Relaxed crystal structures

Ta6Co7 (R-3m), relaxed in r2SCAN:
{"group": "R-3m", "cell": {"a": 4.867, "c": 26.068}, "sites": [["Co", "3a", 0, 0, 0], ["Co", "18h", 0.8332, 0.1668, 0.2581], ["Ta", "6c", 0, 0, 0.166], ["Ta", "6c", 0, 0, 0.345], ["Ta", "6c", 0, 0, 0.4502]]}

TaCo (Pm-3m), no spin, relaxed in r2SCAN:
{"group": "Pm-3m", "cell": {"a": 3.035}, "sites": [["Co", "1a", 0, 0, 0], ["Ta", "1b", 0.5, 0.5, 0.5]]}

Hf2Co3As (P63/mmc), relaxed in r2SCAN:
{"group": "P6_3/mmc", "cell": {"a": 4.978, "c": 7.633}, "sites": [["Hf", "4f", "1/3", "2/3", 0.0631], ["Co", "6h", 0.8299, 0.6598, 0.25], ["As", "2a", 0, 0, 0]]}

Ta3Co5B2 (P4/mbm), relaxed in r2SCAN:
{"group": "P4/mbm", "cell": {"a": 8.777, "c": 2.987}, "sites": [["Ta", "2a", 0, 0, 0], ["Ta", "4g", 0.1758, 0.6758, 0], ["Co", "8j", 0.0682, 0.2226, 0.5], ["Co", "2c", 0, 0.5, 0.5], ["B", "4g", 0.3819, 0.8819, 0]]}

W2Co3Be (P63/mmc), relaxed in r2SCAN:
{"group": "P6_3/mmc", "cell": {"a": 4.665, "c": 7.523}, "sites": [["W", "4f", "1/3", "2/3", 0.0642], ["Co", "6h", 0.8328, 0.6656, 0.25], ["Be", "2a", 0, 0, 0]]}

Ta2Co3Si (Cmcm), relaxed in r2SCAN:
{"group": "Cmcm", "cell": {"a": 4.8, "b": 8.046, "c": 7.788}, "sites": [["Ta", "8f", 0, 0.3345, 0.062], ["Co", "4a", 0, 0, 0], ["Co", "8g", 0.2469, 0.5928, 0.25], ["Si", "4c", 0, 0.8397, 0.25]]}
